Relaxed surfaces of ZrNb3C4 (R-3m)

Miller indices refer to the conventional cell with roughly a = 3.2 Å, c = 31.6 Å. A slab's termination, or an adsorbate's site, needn't be the most stable one. Unless it was free, the lattice is the bulk crystal's, which may come from another functional.

A (01-18) slab (16 C, 12 Nb and 4 Zr atoms), relaxed in RPBE:
32
Lattice="3.2202 0 0 0 12.8945 0 0 0 21.9367" pbc="T T F"
C 0 3.15 7.47
C 0 6.571 7.528
C 0 12.878 7.542
Zr 1.61 4.872 7.557
C 0 9.709 7.57
Nb 1.61 1.568 7.679
Nb 1.61 8.137 7.739
Nb 1.61 11.295 7.748
C 1.61 1.57 9.749
Zr 0 3.268 9.848
C 1.61 4.919 9.778
C 1.61 8.106 9.79
C 1.61 11.285 9.815
Nb 0 6.481 9.887
Nb 0 9.712 9.913
Nb 0 12.86 9.877
Nb 1.61 8.062 12.023
Nb 1.61 11.293 12.049
Zr 1.61 1.612 12.089
Nb 1.61 4.914 12.059
C 0 6.489 12.122
C 0 9.668 12.146
C 0 3.31 12.187
C 0 12.855 12.158
Nb 0 6.479 14.189
Nb 0 9.637 14.198
Nb 0 3.312 14.257
Zr 0 0.008 14.38
C 1.61 4.896 14.394
C 1.61 8.065 14.366
C 1.61 11.203 14.409
C 1.61 1.73 14.466

A (01-18) slab with O added as an adsorbate (32 C, 24 Nb, 1 O and 8 Zr atoms), relaxed in RPBE with the first 32 atoms held:
65
Lattice="6.4405 0 0 0 12.8945 0 0 0 21.9367" pbc="T T F"
C 0 3.15 6.22
C 3.22 3.15 6.22
Zr 1.61 4.872 6.307
Zr 4.83 4.872 6.307
C 0 6.571 6.278
C 3.22 6.571 6.278
C 0 9.709 6.32
C 3.22 9.709 6.32
C 0 12.878 6.292
C 3.22 12.878 6.292
Nb 1.61 1.568 6.429
Nb 4.83 1.568 6.429
Nb 1.61 8.137 6.489
Nb 4.83 8.137 6.489
Nb 1.61 11.295 6.498
Nb 4.83 11.295 6.498
C 1.61 1.57 8.499
C 4.83 1.57 8.499
C 1.61 4.919 8.528
C 4.83 4.919 8.528
C 1.61 8.106 8.54
C 4.83 8.106 8.54
Zr 0 3.268 8.598
Zr 3.22 3.268 8.598
Nb 0 6.481 8.637
Nb 3.22 6.481 8.637
C 1.61 11.285 8.565
C 4.83 11.285 8.565
Nb 0 12.86 8.627
Nb 3.22 12.86 8.627
Nb 0 9.712 8.663
Nb 3.22 9.712 8.663
Nb 1.61 4.912 10.804
Nb 4.83 4.916 10.802
Nb 1.61 8.07 10.763
Nb 4.83 8.067 10.761
Nb 1.61 11.3 10.806
Nb 4.83 11.296 10.795
Zr 1.61 1.591 10.884
Zr 4.83 1.6 10.851
C 0.002 3.314 10.931
C 3.219 3.314 10.931
C 3.222 6.492 10.866
C 6.439 6.492 10.866
C 0 9.665 10.885
C 3.22 9.665 10.885
C 3.223 12.852 10.917
C 6.438 12.852 10.917
Nb 0.003 6.499 12.933
Nb 3.218 6.499 12.933
Nb 0.002 9.629 12.935
Nb 3.218 9.629 12.935
Nb 3.258 3.381 12.994
Nb 6.403 3.381 12.994
C 1.61 4.927 13.134
C 1.61 8.07 13.102
C 4.831 8.075 13.124
C 1.61 11.16 13.1
C 4.83 1.756 13.234
C 4.83 4.916 13.163
C 4.831 11.223 13.158
Zr 0.003 12.877 13.186
Zr 3.218 12.877 13.187
C 1.61 1.787 13.343
O 1.61 0.9 14.449

A (01-18) slab with O added as an adsorbate (32 C, 24 Nb, 1 O and 8 Zr atoms), relaxed in RPBE with the first 32 atoms held:
65
Lattice="6.4405 0 0 0 12.8945 0 0 0 21.9367" pbc="T T F"
C 0 3.15 6.22
C 3.22 3.15 6.22
Zr 1.61 4.872 6.307
Zr 4.83 4.872 6.307
C 0 6.571 6.278
C 3.22 6.571 6.278
C 0 9.709 6.32
C 3.22 9.709 6.32
C 0 12.878 6.292
C 3.22 12.878 6.292
Nb 1.61 1.568 6.429
Nb 4.83 1.568 6.429
Nb 1.61 8.137 6.489
Nb 4.83 8.137 6.489
Nb 1.61 11.295 6.498
Nb 4.83 11.295 6.498
C 1.61 1.57 8.499
C 4.83 1.57 8.499
C 1.61 4.919 8.528
C 4.83 4.919 8.528
C 1.61 8.106 8.54
C 4.83 8.106 8.54
Zr 0 3.268 8.598
Zr 3.22 3.268 8.598
Nb 0 6.481 8.637
Nb 3.22 6.481 8.637
C 1.61 11.285 8.565
C 4.83 11.285 8.565
Nb 0 12.86 8.627
Nb 3.22 12.86 8.627
Nb 0 9.712 8.663
Nb 3.22 9.712 8.663
Zr 1.607 1.618 10.839
Zr 4.833 1.618 10.839
Nb 1.56 4.95 10.819
Nb 4.88 4.95 10.819
Nb 1.553 8.033 10.783
Nb 4.887 8.033 10.783
Nb 1.602 11.296 10.803
Nb 4.839 11.296 10.803
C 0 3.317 10.935
C 3.22 3.317 10.939
C 0 6.488 10.889
C 3.22 6.498 10.882
C 0 9.674 10.899
C 3.22 9.668 10.893
C 0 12.863 10.912
C 3.22 12.855 10.904
Nb 3.22 9.643 12.936
Nb 0 3.318 13.014
Nb 3.22 3.323 12.993
Nb 3.22 6.491 12.957
Nb 0 9.636 12.956
Zr 0 0.014 13.137
Zr 3.22 0.014 13.128
C 1.626 4.892 13.138
C 4.815 4.892 13.138
C 1.623 8.083 13.115
C 4.818 8.083 13.115
C 1.61 11.211 13.147
C 4.83 11.211 13.147
C 1.61 1.739 13.209
C 4.831 1.739 13.209
Nb 0 6.493 13.58
O 0 6.508 15.311
